Relaxed point defects in Sc2Ge2O7 (Fd-3m)

Each is one defect in a periodic cell, named by the atoms that it adds and removes. Nearby atoms may have rearranged, and its site needn't be the most stable one. Unless it was free, the lattice is the bulk crystal's, which may come from another functional.

One interstitial Ag atom (AgGe16O56Sc16, atomic moments summing to 0.9 μB), loosely relaxed in r2SCAN:
89
Lattice="0 9.6072 0 -9.6072 0 0 0 0 9.6072" pbc="T T T"
Ge -2.425 2.434 0.022
Ge -7.172 7.182 0.023
Sc -7.174 2.43 0.112
O -1.245 3.7 0.742
O -5.907 8.361 0.748
O -3.394 6.213 0.991
O -0.661 6.093 1.109
O -3.513 8.946 1.111
O -5.621 1.133 1.202
O -8.403 1.202 1.237
O -1.572 1.273 1.224
O -8.474 3.982 1.199
O -8.333 8.031 1.226
O -3.652 3.089 1.261
O -6.519 5.946 1.254
O -1.137 8.468 1.554
O -6.219 3.385 1.795
Ag -4.632 4.976 2.233
Sc -2.067 4.953 2.24
Sc -4.646 7.54 2.247
Ge -2.344 0.033 2.387
Ge -4.846 2.255 2.448
Ge -7.352 4.757 2.446
Ge -9.575 7.26 2.388
Sc -0.018 2.349 2.477
Sc -7.254 9.586 2.474
O -3.602 1.131 3.223
O -8.476 6.002 3.221
O -1.248 6.454 3.503
O -3.146 8.359 3.503
O -1.194 0.797 3.619
O -8.13 3.553 3.649
O -1.283 3.614 3.587
O -5.991 8.323 3.589
O -8.809 8.409 3.62
O -6.051 1.476 3.651
O -4.196 3.386 3.821
O -6.223 5.41 3.82
O -8.43 1.175 4.045
O -3.664 5.952 4.119
Ge -7.232 2.375 4.829
Sc -2.512 2.431 4.775
Sc -7.177 7.094 4.774
Ge -2.426 7.18 4.77
Ge -0.019 9.587 4.828
Sc -0.021 4.731 4.851
Sc -4.879 9.589 4.854
Ge -4.85 4.759 4.952
O -1.224 8.381 5.56
O -6.053 3.554 5.728
O -1.575 5.979 5.931
O -3.626 8.034 5.931
O -6.446 1.176 6.029
O -3.639 1.203 6.002
O -0.81 1.168 6.035
O -8.431 3.16 6.027
O -8.405 5.967 6.001
O -8.438 8.797 6.036
O -3.605 3.984 6.075
O -5.625 6.003 6.076
O -1.197 3.584 6.406
O -6.022 8.412 6.407
Sc -2.377 0.05 7.151
Sc -4.876 2.353 7.225
Ge -0.019 2.376 7.223
Sc -7.257 4.727 7.222
Ge -2.345 4.817 7.172
Sc -9.555 7.23 7.152
Ge -4.79 7.263 7.171
Ge -7.231 9.588 7.225
O -3.513 6.094 7.867
O -8.439 1.168 8.014
O -1.137 5.649 8.342
O -3.957 8.47 8.342
O -1.107 8.499 8.311
O -6.023 0.798 8.402
O -1.225 1.642 8.427
O -8.809 3.585 8.398
O -7.965 8.383 8.43
O -5.991 3.616 8.488
O -3.15 3.701 8.454
O -5.905 6.461 8.454
O -3.628 1.275 8.779
O -8.332 5.98 8.777
Sc -4.65 4.962 9.274
Ge -4.789 0.034 9.55
Ge -9.572 4.817 9.548
Sc -2.278 7.327 9.483
Sc -9.555 0.052 9.581

One interstitial Ag atom (AgGe16O56Sc16, charge +2, atomic moments summing to 0.9 μB), loosely relaxed in r2SCAN:
89
Lattice="0 9.6072 0 -9.6072 0 0 0 0 9.6072" pbc="T T T"
Ge -9.569 4.787 0
O -1.019 3.41 0.745
O -6.089 8.499 0.728
O -1.79 0.906 0.975
O -8.443 1.252 1.149
O -5.655 1.3 1.093
O -8.219 4.062 1.144
O -3.715 8.676 1.073
O -3.586 6 1.205
O -6.394 6.102 1.159
O -8.449 8.028 1.153
O -3.425 3.105 1.362
O -0.658 5.795 1.384
O -1.269 8.189 1.502
O -5.818 3.747 1.612
Sc -7.269 0.002 2.343
Sc -4.913 7.256 2.261
Ge -2.505 9.281 2.292
Ge -4.881 2.38 2.404
Sc -9.177 2.713 2.366
Ge -7.069 4.902 2.388
Ge -9.554 7.194 2.393
Sc -2.303 5.032 2.487
Ag -2.072 2.179 2.711
O -3.83 0.901 2.995
O -8.296 6.07 3.219
O -1.333 0.447 3.514
O -6.109 1.6 3.544
O -3.296 8.178 3.52
O -6.042 8.442 3.535
O -8.8 8.469 3.549
O -7.849 3.708 3.59
O -5.857 5.668 3.565
O -1.086 3.715 3.706
O -1.114 6.483 3.673
O -4.043 3.404 3.768
O -8.526 1.327 3.955
O -3.397 5.784 4.138
Sc -4.82 0.005 4.725
Ge -0.032 0.034 4.758
Ge -7.223 2.429 4.798
Ge -4.787 4.784 4.825
Ge -2.393 7.19 4.843
Sc -7.185 7.265 4.782
Sc -9.541 4.934 4.851
Sc -2.415 2.701 5.221
O -6.023 3.622 5.611
O -1.229 8.456 5.605
O -0.828 1.318 5.887
O -8.44 8.873 5.945
O -6.447 1.22 5.962
O -3.637 1.247 5.954
O -8.44 3.258 5.956
O -5.586 6.017 5.983
O -8.366 6.089 6.026
O -3.629 8.025 5.95
O -1.567 6.062 6.099
O -3.644 4.054 6.175
O -6.045 8.424 6.35
O -1.202 3.699 6.552
Ge -7.246 0.006 7.145
Sc -2.446 9.604 7.13
Ge -9.595 2.428 7.178
Sc -4.926 2.366 7.168
Sc -7.191 4.853 7.202
Ge -4.841 7.253 7.15
Sc -0.009 7.264 7.205
Ge -2.401 4.896 7.326
O -8.426 1.221 7.947
O -3.627 6.098 8.003
O -6.056 0.815 8.332
O -1.235 1.595 8.301
O -8.043 8.425 8.345
O -4.058 8.495 8.309
O -8.782 3.623 8.373
O -6.004 3.635 8.391
O -6.014 6.461 8.381
O -1.251 8.439 8.358
O -1.223 5.665 8.535
O -3.179 3.741 8.575
O -3.687 1.295 8.742
O -8.413 6.018 8.805
Ge -4.853 0.062 9.54
Sc -7.224 2.363 9.465
Ge -2.383 2.382 9.517
Sc -2.519 7.25 9.491
Sc -0.063 0.009 9.573
Sc -4.836 4.901 9.561
Ge -7.247 7.255 9.551

One interstitial P atom (Ge16O56PSc16, charge -3), loosely relaxed in r2SCAN:
89
Lattice="0 9.6072 0 -9.6072 0 0 0 0 9.6072" pbc="T T T"
Sc -7.159 2.421 0.021
Sc -2.389 7.253 0.023
O -1.17 3.621 0.686
O -6.026 8.393 0.78
O -0.909 1.084 1.049
O -5.661 1.164 1.143
O -3.706 3.902 1.051
O -3.648 8.752 1.147
O -8.188 1.231 1.219
O -8.417 4.036 1.202
O -6.425 5.993 1.182
O -0.77 5.986 1.206
O -3.577 6.228 1.224
O -8.426 7.988 1.178
O -6.101 3.556 1.596
O -1.259 8.301 1.599
P -2.878 1.929 1.908
Sc -0.071 2.343 2.318
Sc -2.457 4.74 2.324
Sc -7.162 0.041 2.418
Ge -4.926 2.422 2.407
Ge -7.217 4.807 2.403
Ge 0 7.193 2.401
Sc -4.765 7.252 2.423
Ge -2.385 9.489 2.405
O -8.375 6.037 3.183
O -6.113 1.62 3.528
O -3.186 8.3 3.531
O -1.175 0.706 3.603
O -4.1 3.629 3.607
O -1.139 3.664 3.644
O -6.002 5.618 3.589
O -8.796 8.409 3.586
O -5.997 8.419 3.649
O -7.977 3.667 3.654
O -1.138 6.431 3.655
O -3.726 1.078 3.878
O -8.417 1.214 4.022
O -3.59 5.994 4.025
Sc -2.462 2.342 4.714
Ge -9.597 -0.001 4.799
Ge -7.216 2.413 4.793
Ge -4.805 4.814 4.801
Sc 0 4.8 4.78
Sc -7.209 7.207 4.776
Ge -2.391 7.196 4.795
Sc -4.821 9.591 4.955
O -6 3.601 5.603
O -1.203 8.412 5.601
O -6.421 1.187 5.971
O -0.765 1.221 5.969
O -8.368 3.196 6.025
O -3.584 4.038 5.972
O -8.391 6.02 6.006
O -5.604 6.005 5.995
O -1.608 6.044 6.028
O -3.615 7.99 5.975
O -8.404 8.807 5.991
O -3.571 1.233 6.206
O -1.13 3.674 6.41
O -6.03 8.38 6.44
Ge -7.209 0.003 7.19
Sc -2.377 0.043 7.24
Ge -9.604 2.416 7.177
Sc -4.755 2.427 7.244
Sc -7.207 4.779 7.183
Ge -2.388 4.805 7.18
Ge -4.801 7.2 7.193
Sc -0.027 7.199 7.186
O -8.425 1.191 7.975
O -3.614 5.983 7.98
O -1.263 1.617 8.272
O -3.179 3.533 8.273
O -6.022 0.794 8.375
O -8.793 3.603 8.392
O -5.996 3.656 8.402
O -1.201 5.615 8.394
O -6.029 6.449 8.372
O -7.963 8.382 8.368
O -4.011 8.386 8.378
O -1.15 8.412 8.401
O -3.644 1.155 8.736
O -8.405 6.008 8.795
Ge -2.375 2.42 9.47
Ge -9.594 4.816 9.59
Sc -4.839 4.964 9.593
Ge -7.209 7.205 9.596
Sc -9.447 9.576 9.581
Ge -4.816 9.598 9.585

One interstitial P atom (Ge16O56PSc16, charge -1), loosely relaxed in r2SCAN:
89
Lattice="0 9.6072 0 -9.6072 0 0 0 0 9.6072" pbc="T T T"
Sc -9.568 0.014 0.006
Sc -7.189 2.44 0.095
O -1.134 3.616 0.734
O -5.883 8.298 0.754
O -3.538 6.416 1.046
O -3.437 9.041 0.983
O -6.336 5.886 1.143
O -5.728 1.038 1.179
O -1.395 1.09 1.152
O -8.377 1.183 1.237
O -8.4 4.013 1.231
O -0.64 6.004 1.228
O -8.307 7.982 1.174
O -3.762 4.282 1.533
O -1.115 8.359 1.551
O -6.172 3.363 1.73
P -3.216 2.808 1.797
Sc -7.162 9.444 2.275
Sc -0.094 2.352 2.382
Ge -7.171 4.759 2.409
Sc -2.09 5.052 2.379
Ge -9.504 7.234 2.405
Ge -2.376 9.498 2.373
Ge -5.084 2.123 2.547
Sc -4.763 7.024 2.473
O -8.231 6.11 3.158
O -3.064 8.068 3.324
O -3.756 0.799 3.376
O -1.283 0.773 3.578
O -5.908 5.523 3.575
O -5.973 8.31 3.583
O -8.781 8.501 3.563
O -6.245 1.358 3.661
O -7.966 3.702 3.711
O -1.132 3.666 3.698
O -1.021 6.417 3.664
O -4.354 3.217 3.942
O -3.476 5.784 4.001
O -8.604 1.363 4.085
Sc -2.564 2.31 4.557
Ge -0.022 0.032 4.798
Sc -7.169 7.135 4.764
Ge -2.368 7.152 4.755
Sc -4.967 0.007 4.902
Ge -7.282 2.414 4.85
Sc -9.606 4.736 4.934
Ge -4.794 4.723 4.854
O -1.243 8.438 5.521
O -6.081 3.626 5.722
O -3.641 8.003 5.84
O -5.562 6.034 5.935
O -6.468 1.213 6.033
O -3.658 1.213 5.989
O -0.845 1.221 5.993
O -8.355 6.005 6.032
O -1.579 6.041 6.024
O -8.442 8.821 6
O -8.419 3.21 6.067
O -3.595 4.015 6.09
O -6.034 8.412 6.396
O -1.129 3.679 6.51
Sc -2.372 0.051 7.072
Ge -4.781 7.236 7.114
Sc -4.785 2.446 7.226
Ge -0.002 2.392 7.207
Sc -7.202 4.751 7.245
Ge -2.358 4.832 7.227
Sc -9.552 7.223 7.2
Ge -7.241 9.599 7.215
O -3.553 6.078 7.919
O -8.454 1.157 8
O -1.21 1.581 8.34
O -5.955 6.429 8.335
O -3.987 8.446 8.286
O -1.124 8.499 8.292
O -6.038 0.783 8.393
O -8.765 3.566 8.435
O -1.155 5.663 8.425
O -7.953 8.356 8.392
O -5.954 3.644 8.49
O -3.179 3.69 8.484
O -3.654 1.241 8.649
O -8.34 5.977 8.804
Ge -4.798 0.001 9.523
Ge -2.358 2.328 9.483
Sc -4.681 5.042 9.467
Sc -2.375 7.392 9.493
Ge -9.554 4.804 9.592
Ge -7.127 7.157 9.582

One interstitial P atom (Ge16O56PSc16, charge +1), loosely relaxed in r2SCAN:
89
Lattice="0 9.6072 0 -9.6072 0 0 0 0 9.6072" pbc="T T T"
Sc -7.083 2.104 0.032
Ge -2.433 2.591 0.033
Sc -4.904 4.684 0.045
Ge -0.008 4.947 0.01
Ge -7.001 7.092 0
P -8.341 9.41 0.044
Sc -1.214 0.122 0.112
O -5.679 8.204 0.717
O -1.344 3.882 0.853
O -0.767 6.351 1.03
O -3.21 8.87 1.026
O -5.487 1.107 1.18
O -3.741 3.236 1.156
O -6.379 5.903 1.202
O -3.653 5.968 1.166
O -8.162 8.068 1.216
O -8.588 4.215 1.32
O -1.775 1.529 1.501
O -8.336 1.566 1.586
O -6.12 3.524 1.603
O -0.95 8.754 1.899
Sc -0.101 2.671 2.327
Ge -4.858 2.379 2.394
Ge -7.256 4.787 2.422
Sc -4.857 7.126 2.418
Ge -9.594 7.293 2.422
Sc -2.535 4.812 2.469
Ge -2.405 0.065 2.586
Sc -7.327 0.152 2.608
O -3.725 1.159 3.249
O -8.374 6.103 3.183
O -1.216 6.422 3.519
O -3.242 8.355 3.545
O -6.09 1.639 3.579
O -4.062 3.597 3.561
O -6.007 5.577 3.566
O -6.022 8.401 3.58
O -8.056 3.672 3.675
O -1.29 3.686 3.689
O -8.776 8.436 3.698
O -1.32 0.848 3.871
O -3.617 5.97 3.984
O -8.438 1.206 4.191
Sc -4.845 0.018 4.735
Ge -2.4 7.162 4.731
Ge -7.251 2.445 4.827
Ge -4.83 4.785 4.784
Sc -0.007 4.804 4.832
Sc -7.231 7.2 4.782
Ge -0.013 0.025 4.93
Sc -2.364 2.402 4.9
O -6.008 3.595 5.6
O -1.21 8.351 5.565
O -6.346 1.214 5.937
O -5.605 6 5.938
O -1.602 5.965 5.942
O -3.614 7.946 5.918
O -3.635 1.175 5.984
O -3.609 3.988 5.959
O -8.41 6 6.013
O -8.415 3.222 6.056
O -8.426 8.796 6.121
O -0.809 1.118 6.261
O -1.204 3.551 6.434
O -5.993 8.382 6.355
Sc -2.518 9.409 6.995
Ge -7.083 0.041 7.117
Sc -4.842 2.443 7.105
Ge -2.403 4.762 7.147
Ge -4.818 7.153 7.129
Sc -0.041 7.181 7.16
Ge -9.561 2.428 7.309
Sc -7.278 4.755 7.274
O -8.203 1.282 7.927
O -3.584 5.977 7.892
O -5.783 0.763 8.317
O -1.206 5.584 8.34
O -5.961 6.293 8.346
O -1.321 8.315 8.294
O -3.99 8.351 8.302
O -6.028 3.521 8.401
O -3.253 3.595 8.356
O -8.797 3.73 8.428
O -7.75 8.412 8.439
O -0.983 1.895 8.724
O -8.383 6.112 8.813
O -3.274 1.067 8.85
Sc -2.518 6.995 9.407
Ge -4.634 9.558 9.579

One interstitial P atom (Ge16O56PSc16, charge +3), relaxed in r2SCAN:
89
Lattice="0 9.6072 0 -9.6072 0 0 0 0 9.6072" pbc="T T T"
Ge -2.723 2.386 0.016
Ge -9.59 5.082 0.017
Ge -7.154 7.185 0.005
Ge -4.801 9.552 0.004
Sc -9.45 9.401 0.138
Sc -6.999 2.258 0.157
O -1.207 3.591 0.526
O -5.974 8.368 0.852
O -1.729 1.263 1.134
O -5.47 1.186 1.215
O -8.474 4.09 1.154
O -6.397 5.948 1.179
O -3.603 6.008 1.187
O -0.873 6.032 1.247
O -8.391 7.873 1.212
O -3.558 8.796 1.178
O -3.65 3.284 1.252
O -8.208 1.014 1.394
O -6.067 3.516 1.647
O -1.124 8.459 1.627
Ge -2.389 0.012 2.387
Ge -7.22 4.787 2.395
Ge -9.604 7.196 2.449
Sc -4.775 7.18 2.416
Ge -4.8 2.393 2.46
Sc -2.468 4.868 2.503
Sc -7.102 9.485 2.497
Sc -9.451 2.259 2.611
O -3.557 1.22 3.215
O -8.429 5.958 3.21
O -1.12 0.766 3.541
O -1.188 3.589 3.534
O -5.975 1.547 3.642
O -7.976 3.53 3.566
O -4.011 3.607 3.624
O -6.012 5.564 3.596
O -1.207 6.412 3.619
O -8.757 8.376 3.63
O -3.164 8.412 3.591
O -5.921 8.322 3.686
O -3.603 6.004 4.002
O -8.399 1.194 4.141
Ge -7.155 2.394 4.821
Sc -2.455 2.436 4.765
Ge -4.809 4.812 4.798
Sc -0.031 4.855 4.765
Sc -7.197 7.184 4.829
Ge -2.41 7.212 4.795
Ge -9.604 9.557 4.809
Sc -4.781 9.599 4.826
O -5.981 3.606 5.599
O -1.207 8.387 5.594
O -3.607 1.214 6.001
O -0.88 1.153 5.968
O -8.349 3.275 5.991
O -3.605 4.024 5.995
O -8.415 6.005 6.002
O -5.602 6.004 6.005
O -1.62 6.012 5.995
O -3.603 8.007 6.002
O -8.428 8.795 6.047
O -6.399 1.222 6.061
O -1.21 3.62 6.33
O -6.013 8.413 6.445
Ge -9.593 2.381 6.917
Sc -7.097 4.869 7.137
Sc -2.467 9.507 7.136
Ge -7.222 0.006 7.222
Sc -4.846 2.431 7.155
Ge -2.412 4.816 7.192
Ge -4.808 7.213 7.196
Sc -0.033 7.239 7.153
O -8.489 1.235 7.909
O -3.604 6.015 7.983
O -1.217 1.875 8.408
O -9.085 3.566 8.435
O -6.076 3.587 8.425
O -3.289 3.623 8.391
O -1.208 5.674 8.387
O -5.98 6.41 8.401
O -4.011 8.389 8.399
O -1.187 8.475 8.417
O -6.072 0.761 8.493
O -7.977 8.441 8.479
O -3.655 1.155 8.723
O -8.349 6.015 8.733
P -0.176 2.523 9.473
Sc -4.84 4.859 9.572
Sc -2.45 7.248 9.578

One interstitial P atom (Ge16O56PSc16, charge +5), loosely relaxed in r2SCAN:
89
Lattice="0 9.6072 0 -9.6072 0 0 0 0 9.6072" pbc="T T T"
Ge -0.025 4.781 0.021
Ge -7.253 7.157 0.001
Ge -4.827 9.583 0.088
O -1.398 3.413 0.618
O -6.043 8.366 0.816
O -8.397 1.111 1.195
O -1.709 1.254 1.162
O -3.555 3.09 1.157
O -6.47 5.984 1.212
O -3.694 6.014 1.194
O -8.425 7.941 1.213
O -5.587 1.164 1.313
O -8.52 3.937 1.273
O -0.868 5.896 1.271
O -3.637 8.825 1.312
O -6.074 3.599 1.546
O -1.202 8.343 1.547
P -2.262 2.545 1.885
Ge -4.947 2.481 2.432
Ge -7.252 4.796 2.408
Sc -4.966 7.196 2.364
Ge -0.008 7.161 2.407
Sc -7.212 9.446 2.364
Ge -2.323 9.467 2.434
Sc -9.184 2.253 2.617
Sc -2.55 5.23 2.616
O -3.18 1.626 2.925
O -1.47 3.337 3.021
O -8.52 5.893 3.221
O -0.959 0.693 3.399
O -4.116 3.849 3.391
O -7.905 3.539 3.646
O -6.094 5.636 3.626
O -1.266 6.51 3.644
O -8.775 8.32 3.625
O -6.002 8.408 3.651
O -5.715 1.623 3.801
O -3.182 8.698 3.802
O -8.16 1.11 4.013
O -3.695 6.253 4.012
Ge -4.821 4.877 4.777
Sc -7.191 7.221 4.842
Ge -9.534 9.589 4.779
Ge -7.058 2.397 4.873
Sc -9.508 4.902 4.907
Ge -2.407 7.353 4.873
Sc -2.351 2.447 5.001
Sc -4.878 9.532 4.972
O -0.607 1.436 5.705
O -5.863 3.59 5.658
O -3.364 4.198 5.697
O -1.213 8.547 5.659
O -3.575 1.227 6.014
O -8.276 3.262 6.036
O -8.394 6.016 6.032
O -5.605 6.008 6.031
O -1.541 6.134 6.033
O -8.401 8.804 6.031
O -6.395 1.179 6.094
O -3.624 8.016 6.094
O -1.13 3.672 6.363
O -6.013 8.398 6.471
Ge -9.519 2.41 7.118
Ge -2.394 4.891 7.115
Sc -7.161 4.795 7.193
Sc -0.009 7.246 7.196
Sc -4.95 2.272 7.255
Ge -4.83 7.187 7.252
Sc -2.53 9.462 7.254
Ge -7.223 9.58 7.253
O -8.415 1.183 7.99
O -3.619 5.996 7.99
O -1.208 1.477 8.142
O -3.329 3.595 8.137
O -6.053 3.58 8.426
O -6.026 6.384 8.437
O -8.026 8.384 8.437
O -1.223 8.358 8.426
O -6.036 0.765 8.488
O -8.887 3.535 8.462
O -1.267 5.526 8.458
O -4.039 8.375 8.488
O -3.649 1.155 8.772
O -8.445 5.966 8.837
Ge -2.404 2.402 9.034
Sc -7.297 2.395 9.572
Sc -4.935 4.901 9.551
Sc -2.41 7.117 9.571
Sc -9.509 9.476 9.552

One interstitial P atom (Ge16O56PSc16, charge -2, atomic moments summing to 0.7 μB), loosely relaxed in r2SCAN:
89
Lattice="0 9.6072 0 -9.6072 0 0 0 0 9.6072" pbc="T T T"
Sc -4.78 4.953 0.035
Sc -2.392 7.282 0.005
Sc -7.157 2.453 0.063
O -0.982 3.424 0.565
O -6.01 8.374 0.773
O -1.195 0.937 0.995
O -5.717 1.131 1.172
O -8.328 1.224 1.181
O -8.338 4.032 1.197
O -6.396 5.985 1.183
O -3.606 6.312 1.203
O -8.434 7.994 1.162
O -3.651 8.887 1.152
O -3.468 4.067 1.277
O -0.74 5.883 1.283
O -6.004 3.554 1.63
O -1.31 8.236 1.629
P -3.02 2.533 1.749
Sc -0.18 2.323 2.255
Sc -7.278 0.001 2.411
Ge -2.433 0 2.353
Ge -7.167 4.812 2.416
Ge -9.6 7.2 2.4
Sc -4.79 7.309 2.402
Ge -4.997 2.259 2.511
Sc -2.288 5.033 2.54
O -8.329 6.073 3.186
O -1.242 0.796 3.545
O -3.17 8.26 3.501
O -3.796 0.963 3.594
O -6.188 1.519 3.591
O -5.949 5.622 3.601
O -6.052 8.42 3.632
O -8.84 8.46 3.551
O -7.925 3.697 3.673
O -1.117 3.681 3.673
O -1.094 6.441 3.706
O -4.193 3.465 3.775
O -8.482 1.259 3.99
O -3.522 5.91 4.065
Sc -2.524 2.322 4.61
Ge -0.016 0.035 4.772
Ge -7.242 2.41 4.812
Sc -9.547 4.758 4.84
Ge -4.809 4.786 4.845
Sc -7.196 7.179 4.787
Ge -2.392 7.21 4.808
Sc -4.872 9.584 4.92
O -1.237 8.466 5.562
O -6.026 3.597 5.675
O -0.791 1.27 5.902
O -6.441 1.178 5.973
O -8.394 3.208 5.994
O -8.362 6.006 6.035
O -5.588 6.012 5.998
O -3.627 7.994 5.98
O -8.425 8.814 5.969
O -3.598 1.223 6.069
O -3.59 4.035 6.052
O -1.609 6.08 6.08
O -6.028 8.372 6.439
O -1.109 3.702 6.472
Ge -9.579 2.412 7.147
Sc -2.386 9.592 7.126
Sc -4.717 2.454 7.238
Sc -7.168 4.77 7.225
Ge -2.376 4.808 7.231
Ge -4.801 7.188 7.209
Sc -0.005 7.172 7.207
Ge -7.214 9.6 7.178
O -8.412 1.184 7.947
O -3.616 5.97 8.013
O -1.184 1.497 8.198
O -6.02 0.794 8.371
O -3.148 3.527 8.368
O -8.712 3.604 8.358
O -6.015 6.408 8.391
O -7.961 8.375 8.365
O -4.018 8.362 8.401
O -1.165 8.405 8.353
O -5.935 3.645 8.458
O -1.194 5.615 8.455
O -3.612 1.115 8.675
O -8.408 6.017 8.812
Ge -2.268 2.244 9.382
Sc -9.476 9.581 9.512
Ge -4.84 0.002 9.559
Ge -9.552 4.78 9.589
Ge -7.199 7.195 9.6

One interstitial P atom (Ge16O56PSc16, atomic moments summing to 0.8 μB), loosely relaxed in r2SCAN:
89
Lattice="0 9.6072 0 -9.6072 0 0 0 0 9.6072" pbc="T T T"
Sc -7.229 2.428 0.049
O -5.897 8.293 0.745
O -1.201 3.628 0.769
O -3.459 8.993 1.008
O -6.346 5.884 1.134
O -3.515 6.383 1.061
O -5.727 1.037 1.161
O -1.458 1.127 1.165
O -8.392 1.184 1.243
O -8.439 4.009 1.245
O -0.642 6.032 1.205
O -8.314 7.979 1.155
O -3.767 4.269 1.575
O -1.114 8.387 1.557
O -6.17 3.376 1.683
P -3.205 2.838 1.929
Sc -7.159 9.414 2.243
Ge -7.179 4.769 2.402
Sc -2.084 5.116 2.371
Ge -9.498 7.25 2.399
Ge -2.379 9.51 2.371
Ge -5.141 2.117 2.513
Sc -0.016 2.4 2.451
Sc -4.762 7.042 2.454
O -8.241 6.111 3.164
O -3.756 0.871 3.3
O -3.107 8.137 3.388
O -8.77 8.524 3.546
O -1.297 0.774 3.599
O -6.267 1.346 3.647
O -5.897 5.515 3.553
O -1.031 6.457 3.649
O -5.969 8.311 3.571
O -7.966 3.675 3.679
O -1.113 3.709 3.7
O -4.326 3.199 3.893
O -3.474 5.798 3.992
O -8.634 1.397 4.123
Sc -2.499 2.347 4.632
Ge -0.022 0.027 4.797
Ge -4.788 4.725 4.831
Sc -7.171 7.159 4.774
Ge -2.365 7.157 4.763
Ge -7.278 2.414 4.858
Sc -9.601 4.756 4.947
Sc -4.931 9.591 4.87
O -1.221 8.419 5.542
O -6.061 3.614 5.682
O -5.558 6.02 5.933
O -3.622 7.992 5.867
O -6.447 1.215 6.03
O -3.642 1.194 5.984
O -0.841 1.202 6.012
O -8.347 6.017 6.03
O -1.579 6.013 6.009
O -8.42 8.821 5.982
O -8.407 3.23 6.081
O -3.596 3.993 6.073
O -6.016 8.408 6.38
O -1.159 3.636 6.49
Sc -2.359 0.02 7.07
Ge -4.777 7.223 7.118
Ge -9.605 2.386 7.208
Sc -4.814 2.407 7.217
Sc -7.179 4.771 7.228
Ge -2.366 4.813 7.225
Sc -9.548 7.226 7.196
Ge -7.224 9.592 7.204
O -3.56 6.054 7.921
O -8.428 1.163 7.996
O -5.953 6.42 8.333
O -3.976 8.441 8.288
O -1.121 8.488 8.304
O -6.015 0.771 8.381
O -1.192 1.572 8.363
O -1.157 5.641 8.41
O -7.952 8.353 8.377
O -8.796 3.547 8.458
O -5.965 3.63 8.468
O -3.183 3.671 8.513
O -3.653 1.256 8.714
O -8.342 5.958 8.795
Ge -2.344 2.321 9.506
Sc -4.696 5.017 9.474
Sc -2.379 7.382 9.494
Ge -4.79 9.59 9.526
Sc -9.577 0.025 9.603
Ge -9.573 4.804 9.591
Ge -7.138 7.147 9.565

One interstitial P atom (Ge16O56PSc16, charge +2, atomic moments summing to 0.7 μB), loosely relaxed in r2SCAN:
89
Lattice="0 9.6072 0 -9.6072 0 0 0 0 9.6072" pbc="T T T"
Ge -2.416 2.617 0.049
Sc -4.863 4.728 0.017
Ge -9.588 4.955 0.003
Sc -1.315 0.132 0.106
P -8.466 9.425 0.09
O -5.659 8.22 0.729
O -1.315 3.898 0.87
O -0.701 6.369 1.014
O -3.207 8.885 1.029
O -5.507 1.132 1.153
O -3.726 3.249 1.171
O -6.383 5.927 1.197
O -3.629 5.97 1.178
O -8.133 8.196 1.216
O -8.521 4.117 1.253
O -8.384 1.289 1.394
O -1.76 1.543 1.529
O -6.105 3.53 1.595
O -0.958 8.747 1.897
Sc -0.055 2.629 2.302
Ge -4.859 2.369 2.391
Ge -7.246 4.791 2.4
Sc -4.848 7.125 2.415
Ge -0.01 7.29 2.447
Sc -2.556 4.758 2.486
Ge -2.408 0.062 2.602
Sc -7.335 0.119 2.729
O -8.374 6.096 3.136
O -3.745 1.138 3.247
O -1.223 6.396 3.521
O -3.245 8.339 3.543
O -6.114 1.642 3.565
O -8.058 3.648 3.631
O -4.067 3.577 3.575
O -6.017 5.57 3.571
O -6.024 8.388 3.595
O -1.258 3.627 3.655
O -8.782 8.417 3.726
O -1.339 0.817 3.9
O -3.621 5.953 3.985
O -8.468 1.215 4.157
Ge -2.409 7.145 4.728
Ge -7.256 2.449 4.823
Ge -4.835 4.78 4.787
Sc -0.014 4.767 4.827
Sc -7.207 7.16 4.795
Sc -4.829 9.596 4.756
Sc -2.356 2.389 4.91
Ge -0.023 0.016 4.954
O -6.024 3.602 5.598
O -1.216 8.331 5.572
O -6.364 1.213 5.929
O -5.609 6.007 5.941
O -1.611 5.955 5.944
O -3.624 7.944 5.912
O -3.64 1.171 5.99
O -8.436 3.215 6.028
O -3.62 3.985 5.969
O -8.424 5.99 5.99
O -8.439 8.811 6.155
O -0.81 1.114 6.278
O -1.215 3.544 6.432
O -6.002 8.392 6.374
Sc -2.52 9.397 6.989
Ge -7.093 0.059 7.137
Sc -4.847 2.452 7.086
Ge -4.818 7.165 7.138
Sc -0.089 7.157 7.131
Ge -2.409 4.759 7.152
Ge -9.562 2.434 7.314
Sc -7.271 4.789 7.259
O -3.587 5.98 7.907
O -8.184 1.326 7.962
O -5.786 0.806 8.329
O -1.202 5.582 8.342
O -5.957 6.317 8.348
O -1.323 8.312 8.293
O -3.988 8.369 8.301
O -6.013 3.561 8.391
O -3.249 3.602 8.37
O -8.787 3.764 8.389
O -7.712 8.492 8.508
O -0.962 1.915 8.752
O -8.37 6.148 8.809
O -3.246 1.072 8.864
Sc -2.492 6.987 9.418
Sc -7.042 2.226 9.603
Ge -6.987 7.134 9.604
Ge -4.632 9.576 9.579
